Relaxed structures: Fm-3m PbS(100) on Fm-3m AgBr(100)

5 cells of PbS(100) on 5 of AgBr(100), with [03-1] along [01-3]; the film is strained by −3.4% and −3.4% in the plane and +1.1% along its normal. The learned potential PET-MAD placed the film on the substrate, for up to three pairs of terminations. DFT then relaxed up to 6 Å on each side of the interface, with the rest of the substrate held and the rest of the film rigid, and the same atoms of each slab alone.

The interface (40 Ag, 40 Br, 40 Pb and 40 S atoms), relaxed in r2SCAN+rVV10:
160
Lattice="4.0586 8.1172 0 -8.1172 4.0586 0 0 0 57.6" pbc="T T F"
Br -0.004 0.018 6.563
Br -4.062 4.076 6.563
Br -0.004 4.076 6.563
Br -4.062 8.135 6.563
Br -0.004 8.135 6.563
Ag -2.031 2.046 6.861
Ag -6.089 6.104 6.861
Ag -2.031 6.104 6.861
Ag 2.028 6.104 6.861
Ag -2.031 10.163 6.861
Ag -8.111 4.068 9.421
Ag -4.052 4.068 9.421
Ag 0.006 4.068 9.421
Ag -4.052 8.127 9.421
Ag 0.006 8.127 9.421
Br -2.023 2.041 9.636
Br -6.082 6.1 9.636
Br -2.023 6.1 9.636
Br 2.035 6.1 9.636
Br -2.023 10.158 9.636
Br 0 0 12.453
Ag -2.029 2.029 12.453
Br -4.059 4.059 12.453
Br 0 4.059 12.453
Ag -6.088 6.088 12.453
Ag -2.029 6.088 12.453
Ag 2.029 6.088 12.453
Br -4.059 8.117 12.453
Br 0 8.117 12.453
Ag -2.029 10.146 12.453
Ag 0 0 15.323
Br -2.029 2.029 15.323
Ag -4.059 4.059 15.323
Ag 0 4.059 15.323
Br -6.088 6.088 15.323
Br -2.029 6.088 15.323
Br 2.029 6.088 15.323
Ag -4.059 8.117 15.323
Ag 0 8.117 15.323
Br -2.029 10.146 15.323
Br 0 0 18.193
Ag -2.029 2.029 18.193
Br -4.059 4.059 18.193
Br 0 4.059 18.193
Ag -6.088 6.088 18.193
Ag -2.029 6.088 18.193
Ag 2.029 6.088 18.193
Br -4.059 8.117 18.193
Br 0 8.117 18.193
Ag -2.029 10.146 18.193
Ag 0 0 21.063
Br -2.029 2.029 21.063
Ag -4.059 4.059 21.063
Ag 0 4.059 21.063
Br -6.088 6.088 21.063
Br -2.029 6.088 21.063
Br 2.029 6.088 21.063
Ag -4.059 8.117 21.063
Ag 0 8.117 21.063
Br -2.029 10.146 21.063
Ag -2.039 1.994 23.887
Br -4.088 4.078 23.924
Br -4.068 8.086 23.899
Br -4.048 12.089 23.927
Br -0.014 3.976 23.953
Ag 1.944 6.04 23.955
Ag -6.134 6.072 23.952
Ag -1.967 6.065 23.955
Br -0.002 8.13 23.953
Ag -2.003 10.091 23.952
Br -2.033 1.986 26.694
Ag -3.989 4.034 26.732
Ag 3.98 8.029 26.726
Ag -4.061 8.06 26.711
Br -6.007 5.985 26.84
Br 1.94 5.971 26.771
Br -1.939 6.104 26.767
Br -2.113 10.134 26.842
Ag -0.023 3.944 27.423
Ag 0.027 8.121 27.429
Pb -3.217 3.627 29.802
Pb 3.315 8.414 29.782
S -0.371 3.187 29.903
S 0.466 8.85 29.902
Pb -5.607 6.811 30.031
Pb -2.416 9.289 30.035
S -6.04 3.993 30.125
Pb 0.049 6.021 30.053
S -5.214 9.672 30.144
S -2.805 6.427 30.153
S -3.2 3.561 32.682
S 3.293 8.477 32.661
Pb -0.372 3.171 32.887
Pb -6.042 3.992 32.906
S 0.049 6.019 32.895
Pb -2.808 6.408 32.94
S -5.654 6.846 32.911
Pb 0.468 8.868 32.888
S -2.367 9.255 32.915
Pb -5.213 9.692 32.935
S -0.357 3.178 35.96
Pb -3.199 3.583 35.96
S -6.04 3.989 35.96
Pb 0.048 6.019 35.96
S -2.793 6.424 35.96
Pb -5.634 6.83 35.96
Pb 3.295 8.454 35.96
S 0.454 8.86 35.96
Pb -2.387 9.266 35.96
S -5.228 9.671 35.96
Pb -0.357 3.178 38.965
S -3.199 3.583 38.965
Pb -6.04 3.989 38.965
S 0.048 6.019 38.965
Pb -2.793 6.424 38.965
S -5.634 6.83 38.965
S 3.295 8.454 38.965
Pb 0.454 8.86 38.965
S -2.387 9.266 38.965
Pb -5.228 9.671 38.965
S -0.357 3.178 41.97
Pb -3.199 3.583 41.97
S -6.04 3.989 41.97
Pb 0.048 6.019 41.97
S -2.793 6.424 41.97
Pb -5.634 6.83 41.97
Pb 3.295 8.454 41.97
S 0.454 8.86 41.97
Pb -2.387 9.266 41.97
S -5.228 9.671 41.97
Pb -0.357 3.178 44.975
S -3.199 3.583 44.975
Pb -6.04 3.989 44.975
S 0.048 6.019 44.975
Pb -2.793 6.424 44.975
S -5.634 6.83 44.975
S 3.295 8.454 44.975
Pb 0.454 8.86 44.975
S -2.387 9.266 44.975
Pb -5.228 9.671 44.975
Pb -3.196 3.582 48.086
Pb 0.051 6.017 48.086
Pb -5.631 6.828 48.086
Pb 3.298 8.452 48.086
Pb -2.384 9.264 48.086
S -0.354 3.175 48.165
S -6.036 3.987 48.165
S -2.789 6.422 48.165
S 0.458 8.857 48.165
S -5.224 9.669 48.165
S -3.193 3.579 50.887
S 0.054 6.014 50.887
S -5.628 6.826 50.887
S 3.301 8.449 50.887
S -2.381 9.261 50.887
Pb -0.353 3.169 50.998
Pb -6.035 3.98 50.998
Pb -2.788 6.416 50.998
Pb 0.458 8.851 50.998
Pb -5.224 9.662 50.998

The strained slab of Fm-3m PbS(100) alone (40 Pb and 40 S atoms), relaxed in r2SCAN+rVV10:
80
Lattice="4.0586 8.1172 0 -8.1172 4.0586 0 0 0 34.56" pbc="T T F"
Pb -5.628 6.822 6.749
Pb -3.195 3.575 6.752
Pb 0.053 6.01 6.751
Pb 3.3 8.445 6.752
Pb -2.384 9.255 6.75
S -0.351 3.175 6.869
S -6.034 3.985 6.872
S -2.786 6.419 6.871
S 0.459 8.855 6.869
S -5.222 9.668 6.871
S -3.191 3.578 9.581
S 0.055 6.013 9.579
S -5.627 6.825 9.579
S 3.302 8.448 9.582
S -2.38 9.26 9.578
Pb -0.351 3.174 9.667
Pb -6.033 3.985 9.669
Pb -2.787 6.42 9.668
Pb 0.459 8.855 9.667
Pb -5.222 9.666 9.668
S -0.355 3.176 12.773
Pb -3.196 3.582 12.773
S -6.037 3.988 12.773
Pb 0.05 6.017 12.773
S -2.791 6.423 12.773
Pb -5.632 6.829 12.773
Pb 3.297 8.453 12.773
S 0.456 8.858 12.773
Pb -2.385 9.264 12.773
S -5.226 9.67 12.773
Pb -0.355 3.176 15.778
S -3.196 3.582 15.778
Pb -6.037 3.988 15.778
S 0.05 6.017 15.778
Pb -2.791 6.423 15.778
S -5.632 6.829 15.778
S 3.297 8.453 15.778
Pb 0.456 8.858 15.778
S -2.385 9.264 15.778
Pb -5.226 9.67 15.778
S -0.355 3.176 18.783
Pb -3.196 3.582 18.783
S -6.037 3.988 18.783
Pb 0.05 6.017 18.783
S -2.791 6.423 18.783
Pb -5.632 6.829 18.783
Pb 3.297 8.453 18.783
S 0.456 8.858 18.783
Pb -2.385 9.264 18.783
S -5.226 9.67 18.783
Pb -0.355 3.176 21.788
S -3.196 3.582 21.788
Pb -6.037 3.988 21.788
S 0.05 6.017 21.788
Pb -2.791 6.423 21.788
S -5.632 6.829 21.788
S 3.297 8.453 21.788
Pb 0.456 8.858 21.788
S -2.385 9.264 21.788
Pb -5.226 9.67 21.788
Pb -3.194 3.58 24.898
Pb 0.053 6.016 24.898
Pb -5.629 6.827 24.898
Pb 3.3 8.451 24.898
Pb -2.382 9.262 24.898
S -0.352 3.174 24.978
S -6.034 3.986 24.978
S -2.787 6.421 24.978
S 0.46 8.856 24.978
S -5.222 9.668 24.978
S -3.191 3.578 27.7
S 0.056 6.013 27.7
S -5.626 6.825 27.7
S 3.303 8.448 27.7
S -2.379 9.26 27.7
Pb -0.351 3.168 27.811
Pb -6.033 3.979 27.811
Pb -2.786 6.414 27.811
Pb 0.46 8.85 27.811
Pb -5.222 9.661 27.811
